Relaxed crystal structures

Ge2SiS6 (C2/c), relaxed in r2SCAN+rVV10:
{"group": "C2/c", "cell": {"a": 12.34, "b": 12.761, "c": 5.865, "beta": 115.75}, "sites": [["Ge", "8f", 0.2228, 0.0839, 0.3797], ["Si", "4e", 0, 0.2902, 0.25], ["S", "8f", 0.0917, 0.3866, 0.5778], ["S", "8f", 0.1126, 0.2108, 0.1175], ["S", "8f", 0.172, 0.0737, 0.6975]]}

Sn2SiSe6 (C2/c), relaxed in r2SCAN+rVV10:
{"group": "C2/c", "cell": {"a": 13.485, "b": 13.717, "c": 6.357, "beta": 115.88}, "sites": [["Sn", "8f", 0.2086, 0.0891, 0.3944], ["Si", "4e", 0, 0.309, 0.25], ["Se", "8f", 0.0964, 0.403, 0.5741], ["Se", "8f", 0.11, 0.2307, 0.1175], ["Se", "8f", 0.1442, 0.0794, 0.7123]]}

Sn2SiS6 (C2/c), relaxed in r2SCAN+rVV10:
{"group": "C2/c", "cell": {"a": 12.814, "b": 13.283, "c": 6.101, "beta": 116.52}, "sites": [["Sn", "8f", 0.2146, 0.0883, 0.4034], ["Si", "4e", 0, 0.3022, 0.25], ["S", "8f", 0.093, 0.3923, 0.5692], ["S", "8f", 0.1102, 0.2253, 0.1294], ["S", "8f", 0.1554, 0.0772, 0.7232]]}

SiTe2 (C2/c), relaxed in r2SCAN+rVV10:
{"group": "C2/c", "cell": {"a": 14.311, "b": 14.148, "c": 6.527, "beta": 116.81}, "sites": [["Si", "8f", 0.2074, 0.0847, 0.3511], ["Si", "4e", 0, 0.3068, 0.25], ["Te", "8f", 0.106, 0.4137, 0.5924], ["Te", "8f", 0.1168, 0.2275, 0.1062], ["Te", "8f", 0.1438, 0.073, 0.6516]]}
